Relaxed crystal structures

NaNd2RuO6 (P21/c), relaxed in r2SCAN:
{"group": "P2_1/c", "cell": {"a": 5.501, "b": 5.922, "c": 9.565, "beta": 124.15}, "sites": [["Na", "2a", 0, 0, 0], ["Nd", "4e", 0.2265, 0.0725, 0.7472], ["Ru", "2d", 0.5, 0, 0.5], ["O", "4e", 0.158, 0.1734, 0.4493], ["O", "4e", 0.2688, 0.7193, 0.4342], ["O", "4e", 0.3843, 0.0463, 0.2686]]}

GaRuO4 (P21/c), relaxed in HSE06:
{"group": "P2_1/c", "cell": {"a": 5.45, "b": 4.535, "c": 5.436, "beta": 113.51}, "sites": [["Ru", "2a", 0, 0, 0], ["Ga", "2d", 0.5, 0, 0.5], ["O", "4e", 0.8517, 0.7024, 0.1612], ["O", "4e", 0.3393, 0.69, 0.6452]]}

FeRuO4 (P21/c), relaxed in HSE06:
{"group": "P2_1/c", "cell": {"a": 5.482, "b": 4.551, "c": 5.467, "beta": 113.39}, "sites": [["Ru", "2a", 0, 0, 0], ["Fe", "2d", 0.5, 0, 0.5], ["O", "4e", 0.8516, 0.7096, 0.1637], ["O", "4e", 0.3349, 0.6913, 0.6424]]}
